Relaxed structures: F-43m AlP(110) on P4mm BaTiO3(110)

3 cells of AlP(110) on 3 of BaTiO3(110), with [1-1-2] along [1-11]; the film is strained by +4.5% and +2.9% in the plane and −1.8% along its normal. The learned potential PET-MAD placed the film on the substrate, for up to three pairs of terminations. DFT then relaxed up to 6 Å on each side of the interface, with the rest of the substrate held and the rest of the film rigid, and the same atoms of each slab alone.

The interface (30 Al, 21 Ba, 63 O, 30 P and 21 Ti atoms), relaxed in r2SCAN+rVV10:
165
Lattice="4.0379 5.6231 0 -8.0758 5.6231 0 0 0 51.2" pbc="T T F"
O -6.103 7.019 6.532
O -2.065 7.019 6.532
O 1.973 7.019 6.532
Ba -4.04 5.618 7.553
Ba -0.002 5.618 7.553
Ba -4.04 11.241 7.553
O -4.111 2.929 7.714
O -0.074 2.929 7.714
O -4.111 8.552 7.714
Ti -1.979 2.592 7.795
Ti -6.017 8.215 7.795
Ti -1.979 8.215 7.795
O -6.12 4.353 9.038
O -2.082 4.353 9.038
O 1.956 4.353 9.038
O -2.053 1.456 9.202
O -6.091 7.079 9.202
O -2.053 7.079 9.202
Ti -5.972 5.542 10.508
Ti -1.935 5.542 10.508
Ti 2.103 5.542 10.508
O -4.129 5.612 10.506
O -0.091 5.612 10.506
O 3.947 5.612 10.506
Ba 0.016 2.79 10.552
Ba -4.022 8.413 10.552
Ba 0.016 8.413 10.552
O -2.063 4.217 11.934
O 1.974 4.217 11.934
O -6.101 7.029 11.934
O -2.063 7.029 11.934
O 1.974 7.029 11.934
O -2.063 9.841 11.934
Ti -1.951 2.812 13.34
O -0.085 2.812 13.34
Ba -8.063 5.623 13.34
Ba -4.025 5.623 13.34
Ba 0.013 5.623 13.34
Ti -5.989 8.435 13.34
O -4.123 8.435 13.34
Ti -1.951 8.435 13.34
O -0.085 8.435 13.34
O -2.063 4.217 14.745
O 1.974 4.217 14.745
O -6.101 7.029 14.745
O -2.063 7.029 14.745
O 1.974 7.029 14.745
O -2.063 9.841 14.745
Ba -4.025 2.812 16.151
Ba 0.013 2.812 16.151
Ti -5.989 5.623 16.151
O -4.123 5.623 16.151
Ti -1.951 5.623 16.151
O -0.085 5.623 16.151
Ti 2.087 5.623 16.151
O 3.953 5.623 16.151
Ba -4.025 8.435 16.151
O -2.063 4.217 17.557
O 1.974 4.217 17.557
O -6.101 7.029 17.557
O -2.063 7.029 17.557
O 1.974 7.029 17.557
O -2.063 9.841 17.557
Ti -1.951 2.812 18.963
O -0.085 2.812 18.963
Ba -8.063 5.623 18.963
Ba -4.025 5.623 18.963
Ba 0.013 5.623 18.963
Ti -5.989 8.435 18.963
O -4.123 8.435 18.963
Ti -1.951 8.435 18.963
O -0.085 8.435 18.963
O 2.001 4.224 20.396
O 1.997 7.034 20.418
O -2.042 9.842 20.436
O -2.049 4.204 20.465
O -6.078 7.045 20.45
O -2.046 7.02 20.457
Ti 2.042 5.615 21.695
Ba -4.041 8.42 21.742
Ba 0.002 8.427 21.749
Ba 0.012 2.805 21.752
Ti -6.099 5.645 21.753
Ti -2.037 5.614 21.765
O -0.019 5.614 21.829
O 4.01 5.634 21.799
O -4.077 5.61 21.871
O 2.057 4.167 23.183
O 2.041 6.982 23.291
O -2.128 9.853 23.279
O -2.074 4.257 23.416
O -6.108 6.95 23.393
O -2.078 6.959 23.355
Ti -2.009 8.482 24.434
Ti -1.887 2.723 24.493
Ti 2.097 2.92 24.486
Ba 0.086 5.634 24.544
O -0.034 2.831 24.593
Ba -4.09 5.586 24.589
O -4.104 8.31 24.63
O -0.168 8.444 24.553
Ba -8.065 5.617 24.856
O 2.099 4.239 25.897
O -2.271 2 26.161
O -2.118 9.399 26.185
P -6.823 7.266 27.482
Al 0.703 7.643 27.55
Al 1.609 4.029 27.557
P -0.291 5.486 27.629
P -1.271 9.304 27.578
Al -5.113 5.961 28.241
P 3.238 4.525 29.338
Al -0.126 1.219 29.39
Al -2.811 8.822 29.441
P -2.085 2.664 29.476
Al -1.443 4.985 29.533
P -3.349 6.484 29.598
P 1.243 1.731 31.325
Al 1.939 4.066 31.322
P -1.4 9.253 31.335
P -0.049 5.469 31.397
Al -4.846 5.977 31.418
Al 0.582 7.801 31.355
Al -0.096 1.263 33.255
P -2.083 2.673 33.254
Al -1.442 5.012 33.255
P -3.429 6.422 33.254
Al -2.788 8.761 33.255
P -4.775 10.171 33.254
Al 1.923 4.074 35.151
P -0.064 5.485 35.15
Al -4.807 5.949 35.151
P -6.794 7.359 35.15
Al 0.577 7.823 35.151
P -1.41 9.233 35.15
Al -0.096 1.263 37.047
P -2.083 2.673 37.047
Al -1.442 5.012 37.047
P -3.429 6.422 37.047
Al -2.788 8.761 37.047
P -4.775 10.171 37.047
Al 1.923 4.074 38.943
P -0.064 5.485 38.943
Al -4.807 5.949 38.943
P -6.794 7.359 38.943
Al 0.577 7.823 38.943
P -1.41 9.233 38.943
Al -0.11 1.256 40.819
P -2.109 2.662 40.848
Al -1.456 5.005 40.819
P -3.455 6.411 40.848
Al -2.802 8.754 40.819
P -4.801 10.16 40.848
P -0.063 5.477 42.738
P -6.793 7.352 42.738
P -1.409 9.226 42.738
Al 1.918 4.063 42.8
Al -4.812 5.938 42.8
Al 0.572 7.812 42.8
Al -0.481 1.127 44.167
Al -1.827 4.876 44.167
Al -3.173 8.625 44.167
P -2.182 2.634 44.738
P 3.201 4.508 44.738
P -3.528 6.382 44.738

The strained slab of F-43m AlP(110) alone (30 Al and 30 P atoms), relaxed in r2SCAN+rVV10:
60
Lattice="4.0379 5.6231 0 -8.0758 5.6231 0 0 0 30.72" pbc="T T F"
P -0.094 5.453 6.72
P -6.822 7.327 6.719
P -1.439 9.2 6.721
Al 1.605 3.947 7.292
Al -5.124 5.82 7.29
Al 0.261 7.694 7.291
Al -0.033 1.261 8.66
P -2.013 2.677 8.721
Al -1.38 5.011 8.66
P -3.36 6.425 8.72
Al -2.726 8.758 8.66
P -4.706 10.173 8.721
Al 1.976 4.077 10.641
P -0.023 5.485 10.612
Al -4.754 5.953 10.64
P -6.753 7.358 10.613
Al 0.629 7.827 10.639
P -1.368 9.234 10.613
Al -0.034 1.27 12.517
P -2.021 2.68 12.517
Al -1.38 5.018 12.517
P -3.367 6.428 12.517
Al -2.726 8.767 12.517
P -4.713 10.177 12.517
Al 1.985 4.081 14.414
P -0.002 5.491 14.413
Al -4.745 5.955 14.414
P -6.732 7.366 14.413
Al 0.639 7.83 14.414
P -1.348 9.24 14.413
Al -0.034 1.27 16.31
P -2.021 2.68 16.309
Al -1.38 5.018 16.31
P -3.367 6.428 16.309
Al -2.726 8.767 16.31
P -4.713 10.177 16.309
Al 1.985 4.081 18.206
P -0.002 5.491 18.206
Al -4.745 5.955 18.206
P -6.732 7.366 18.206
Al 0.639 7.83 18.206
P -1.348 9.24 18.206
Al -0.047 1.263 20.081
P -2.047 2.669 20.111
Al -1.393 5.011 20.081
P -3.393 6.417 20.111
Al -2.739 8.76 20.081
P -4.739 10.166 20.111
P -0.001 5.484 22.001
P -6.73 7.359 22.001
P -1.346 9.233 22.001
Al 1.981 4.07 22.062
Al -4.749 5.944 22.062
Al 0.635 7.819 22.062
Al -0.418 1.134 23.43
Al -1.765 4.883 23.43
Al -3.11 8.631 23.43
P -2.12 2.64 24.001
P -3.466 6.389 24.001
P -4.812 10.138 24.001
